Relaxed structures: F-43m GaSb(110) on P42/nmc HfO2(100)

2 cells of GaSb(110) on 3 of HfO2(100), with [001] along [011]; the film is strained by +3.3% and +1.0% in the plane and −1.1% along its normal. The learned potential PET-MAD placed the film on the substrate, for up to three pairs of terminations. DFT then relaxed up to 6 Å on each side of the interface, with the rest of the substrate held and the rest of the film rigid, and the same atoms of each slab alone.

The interface (22 Ga, 33 Hf, 66 O and 22 Sb atoms), relaxed in r2SCAN+rVV10:
143
Lattice="3.5642 5.1523 0 -7.1284 5.1523 0 0 0 56" pbc="T T F"
O -5.347 6.063 6.749
O -1.782 6.063 6.749
O 1.782 6.063 6.749
O -1.783 3.343 6.814
O 1.781 3.343 6.814
O -1.783 8.495 6.814
Hf -0.001 2.046 7.089
Hf -3.565 7.199 7.089
Hf -0.001 7.199 7.089
Hf -5.346 4.676 8.353
Hf -1.782 4.676 8.353
Hf 1.782 4.676 8.353
O 0.001 0.693 8.601
O -3.565 3.313 8.647
O -0.001 3.313 8.647
O -3.563 5.846 8.601
O 0.001 5.846 8.601
O -3.565 8.465 8.647
O -5.348 4.135 10.414
O -1.784 4.135 10.414
O 1.78 4.135 10.414
O -1.782 1.568 10.57
Hf 0.002 2.522 10.58
O -5.346 6.72 10.57
O -1.782 6.72 10.57
Hf -3.562 7.675 10.58
Hf 0.002 7.675 10.58
O 0 1.038 12.253
O -3.564 3.615 12.253
O 0 3.614 12.253
Hf -5.346 5.152 12.253
Hf -1.782 5.152 12.253
Hf 1.782 5.152 12.253
O -3.564 6.191 12.253
O 0 6.191 12.253
O -3.564 8.767 12.253
O -1.782 1.538 14.035
Hf -3.564 2.576 14.035
Hf 0 2.576 14.035
O -5.346 4.114 14.035
O -1.782 4.114 14.035
O 1.782 4.114 14.035
O -5.346 6.69 14.035
O -1.782 6.69 14.035
Hf -3.564 7.728 14.035
O 0 1.038 15.817
O -3.564 3.615 15.817
O 0 3.614 15.817
Hf -5.346 5.152 15.817
Hf -1.782 5.152 15.817
Hf 1.782 5.152 15.817
O -3.564 6.191 15.817
O 0 6.191 15.817
O -3.564 8.767 15.817
O -1.782 1.538 17.6
Hf -3.564 2.576 17.6
Hf 0 2.576 17.6
O -5.346 4.114 17.6
O -1.782 4.114 17.6
O 1.782 4.114 17.6
O -5.346 6.69 17.6
O -1.782 6.69 17.6
Hf -3.564 7.728 17.6
O 0 1.038 19.382
O -3.564 3.615 19.382
O 0 3.614 19.382
Hf -5.346 5.152 19.382
Hf -1.782 5.152 19.382
Hf 1.782 5.152 19.382
O -3.564 6.191 19.382
O 0 6.191 19.382
O -3.564 8.767 19.382
O -1.82 6.789 20.928
O 1.706 4.078 21.085
Hf -0.075 7.679 21.105
O -1.788 1.518 21.21
Hf 0.016 2.612 21.163
O -1.54 4.182 21.245
O -5.328 6.694 21.202
Hf -3.569 7.746 21.19
O -5.424 4.135 21.256
Hf 1.736 5.138 22.822
O -0.129 6.213 22.83
O -0.009 0.981 22.906
O -3.402 3.6 22.859
O -3.381 6.127 22.907
Hf -5.213 5.202 23.039
O -3.966 8.721 23.074
O 0.207 3.604 23.179
Hf -1.709 4.88 23.261
O -1.714 8.864 24.426
Hf -0.038 7.557 24.499
Hf -0.198 2.13 24.64
O -5.337 6.671 24.595
O 1.66 6.126 24.665
Hf -3.379 7.548 24.677
O -1.767 3.504 24.781
O -1.675 6.323 24.879
O -3.846 8.357 26.331
Sb -3.923 3.961 27.428
Sb -0.281 1.411 27.592
Ga -3.021 9.149 27.76
Ga 0.726 6.832 28.168
Ga -3.063 5.179 29.687
Ga 0.581 2.626 29.773
Sb -0.392 5.13 29.799
Sb -3.906 7.74 29.807
Sb -0.369 1.304 31.891
Sb -3.925 3.896 31.879
Ga 0.519 6.504 31.919
Ga -3.029 9.058 31.925
Ga 0.523 2.617 34.039
Ga -3.042 5.193 34.039
Sb -0.369 5.168 34.04
Sb -3.933 7.744 34.04
Sb -0.369 1.304 36.177
Sb -3.933 3.88 36.177
Ga 0.523 6.481 36.177
Ga -3.042 9.058 36.177
Ga 0.523 2.617 38.314
Ga -3.042 5.193 38.314
Sb -0.369 5.168 38.315
Sb -3.933 7.744 38.315
Sb -0.369 1.304 40.452
Sb -3.933 3.88 40.452
Ga 0.523 6.481 40.452
Ga -3.042 9.058 40.452
Ga 0.523 2.617 42.589
Ga -3.042 5.193 42.589
Sb -0.369 5.168 42.589
Sb -3.933 7.744 42.589
Sb -0.355 1.321 44.74
Sb -3.919 3.897 44.74
Ga 0.53 6.49 44.718
Ga -3.034 9.067 44.718
Sb -0.38 5.151 46.845
Sb -3.944 7.727 46.845
Ga 0.509 2.602 46.943
Ga -3.055 5.178 46.943
Ga 0.784 6.853 48.474
Ga -2.78 9.429 48.474
Sb -0.254 1.452 49.229
Sb -3.819 4.028 49.229

The strained slab of F-43m GaSb(110) alone (22 Ga and 22 Sb atoms), relaxed in r2SCAN+rVV10:
44
Lattice="3.5642 5.1523 0 -7.1284 5.1523 0 0 0 35.84" pbc="T T F"
Sb -0.256 1.52 7.007
Sb -3.821 4.096 7.005
Ga 0.782 6.921 7.763
Ga -2.783 9.498 7.762
Ga 0.507 2.67 9.294
Ga -3.058 5.245 9.293
Sb -0.383 5.22 9.391
Sb -3.946 7.795 9.392
Sb -0.358 1.389 11.496
Sb -3.922 3.965 11.495
Ga 0.527 6.559 11.517
Ga -3.038 9.135 11.519
Ga 0.521 2.686 13.646
Sb -0.371 5.237 13.646
Ga -3.043 5.262 13.646
Sb -3.935 7.813 13.646
Sb -0.371 1.373 15.784
Sb -3.935 3.949 15.784
Ga 0.521 6.55 15.783
Ga -3.043 9.127 15.783
Ga 0.521 2.686 17.921
Sb -0.371 5.237 17.921
Ga -3.043 5.262 17.921
Sb -3.935 7.813 17.921
Sb -0.371 1.373 20.058
Sb -3.935 3.949 20.058
Ga 0.521 6.55 20.058
Ga -3.043 9.127 20.058
Ga 0.521 2.686 22.196
Sb -0.371 5.237 22.196
Ga -3.043 5.262 22.196
Sb -3.935 7.813 22.196
Sb -0.356 1.39 24.347
Sb -3.92 3.966 24.347
Ga 0.528 6.559 24.325
Ga -3.036 9.136 24.325
Ga 0.508 2.671 26.549
Ga -3.057 5.247 26.549
Sb -0.381 5.22 26.452
Sb -3.945 7.796 26.452
Ga 0.783 6.922 28.08
Ga -2.782 9.498 28.08
Sb -0.256 1.521 28.835
Sb -3.82 4.097 28.835
